Relaxed structures: Re2AlGaSi2

The Al and Ga atoms of Re2AlGaSi2 were arranged in different patterns on the sites that they share. All patterns used one cell of 24 atoms with 8 of these sites, and the atoms and the lattice relaxed.

Re2AlGaSi2 (P4mm), relaxed in HSE06 (VASP):
{"group": "P4mm", "cell": {"a": 3.168, "c": 8.016}, "sites": [["Al", "1a", 0, 0, 0.411], ["Ga", "1b", 0.5, 0.5, 0.5863], ["Re", "1a", 0, 0, 0.7707], ["Re", "1b", 0.5, 0.5, 0.2316], ["Si", "1a", 0, 0, 0.0854], ["Si", "1b", 0.5, 0.5, 0.915]]}

Re2AlGaSi2 (P4mm), relaxed in PBEsol (VASP):
{"group": "P4mm", "cell": {"a": 3.176, "c": 8.027}, "sites": [["Al", "1a", 0, 0, 0.413], ["Ga", "1b", 0.5, 0.5, 0.5854], ["Re", "1a", 0, 0, 0.769], ["Re", "1b", 0.5, 0.5, 0.2323], ["Si", "1a", 0, 0, 0.0851], ["Si", "1b", 0.5, 0.5, 0.9152]]}

Re2AlGaSi2 (P4mm), relaxed in r2SCAN (VASP):
{"group": "P4mm", "cell": {"a": 3.182, "c": 8.021}, "sites": [["Al", "1a", 0, 0, 0.4126], ["Ga", "1b", 0.5, 0.5, 0.5854], ["Re", "1a", 0, 0, 0.7696], ["Re", "1b", 0.5, 0.5, 0.2322], ["Si", "1a", 0, 0, 0.0853], ["Si", "1b", 0.5, 0.5, 0.915]]}

Re2AlGaSi2 (Pmma), relaxed in HSE06 (VASP):
{"group": "Pmma", "cell": {"a": 4.484, "b": 4.478, "c": 8.022}, "sites": [["Al", "2f", 0.25, 0.5, 0.5905], ["Ga", "2e", 0.25, 0, 0.4145], ["Re", "2e", 0.25, 0, 0.7711], ["Re", "2f", 0.25, 0.5, 0.2316], ["Si", "2e", 0.25, 0, 0.0849], ["Si", "2f", 0.25, 0.5, 0.9146]]}

Re2AlGaSi2 (Pmma), relaxed in PBEsol (VASP):
{"group": "Pmma", "cell": {"a": 4.496, "b": 4.488, "c": 8.034}, "sites": [["Al", "2f", 0.25, 0.5, 0.5889], ["Ga", "2e", 0.25, 0, 0.4155], ["Re", "2e", 0.25, 0, 0.7701], ["Re", "2f", 0.25, 0.5, 0.2329], ["Si", "2e", 0.25, 0, 0.0846], ["Si", "2f", 0.25, 0.5, 0.9149]]}

Re2AlGaSi2 (Pmma), relaxed in r2SCAN (VASP):
{"group": "Pmma", "cell": {"a": 4.505, "b": 4.497, "c": 8.029}, "sites": [["Al", "2f", 0.25, 0.5, 0.5893], ["Ga", "2e", 0.25, 0, 0.4155], ["Re", "2e", 0.25, 0, 0.7704], ["Re", "2f", 0.25, 0.5, 0.2326], ["Si", "2e", 0.25, 0, 0.0848], ["Si", "2f", 0.25, 0.5, 0.9147]]}

Re2AlGaSi2 (P21/m), relaxed in HSE06 (VASP):
{"group": "P2_1/m", "cell": {"a": 6.336, "b": 3.168, "c": 8.622, "beta": 111.49}, "sites": [["Al", "2e", 0.3308, 0.75, 0.4094], ["Ga", "2e", 0.1707, 0.25, 0.5857], ["Re", "2e", 0.0097, 0.75, 0.77], ["Re", "2e", 0.4892, 0.25, 0.2304], ["Si", "2e", 0.1675, 0.75, 0.085], ["Si", "2e", 0.3327, 0.25, 0.9148]]}

Re2AlGaSi2 (P21/m), relaxed in PBEsol (VASP):
{"group": "P2_1/m", "cell": {"a": 6.352, "b": 3.176, "c": 8.635, "beta": 111.49}, "sites": [["Al", "2e", 0.3305, 0.75, 0.4112], ["Ga", "2e", 0.1696, 0.25, 0.5849], ["Re", "2e", 0.0096, 0.75, 0.7691], ["Re", "2e", 0.49, 0.25, 0.2317], ["Si", "2e", 0.1676, 0.75, 0.0849], ["Si", "2e", 0.3331, 0.25, 0.9152]]}

Re2AlGaSi2 (P21/m), relaxed in r2SCAN (VASP):
{"group": "P2_1/m", "cell": {"a": 6.365, "b": 3.182, "c": 8.632, "beta": 111.54}, "sites": [["Al", "2e", 0.3308, 0.75, 0.4107], ["Ga", "2e", 0.1703, 0.25, 0.5848], ["Re", "2e", 0.0096, 0.75, 0.7692], ["Re", "2e", 0.4897, 0.25, 0.2314], ["Si", "2e", 0.1676, 0.75, 0.085], ["Si", "2e", 0.3329, 0.25, 0.915]]}

Re2AlGaSi2 (I-4m2), relaxed in PBEsol (VASP):
{"group": "I-4m2", "cell": {"a": 6.352, "c": 16.069}, "sites": [["Al", "8i", 0, 0.2504, 0.2056], ["Ga", "8i", 0, 0.2483, 0.7076], ["Re", "8i", 0, 0.2497, 0.8845], ["Re", "8i", 0, 0.2505, 0.3841], ["Si", "8i", 0, 0.2496, 0.5424], ["Si", "8i", 0, 0.2503, 0.0424]]}

Re2AlGaSi2 (I-4m2), relaxed in r2SCAN (VASP):
{"group": "I-4m2", "cell": {"a": 6.364, "c": 16.059}, "sites": [["Al", "8i", 0, 0.2509, 0.2053], ["Ga", "8i", 0, 0.2476, 0.7076], ["Re", "8i", 0, 0.2496, 0.8846], ["Re", "8i", 0, 0.2506, 0.3843], ["Si", "8i", 0, 0.2498, 0.5425], ["Si", "8i", 0, 0.2502, 0.0425]]}
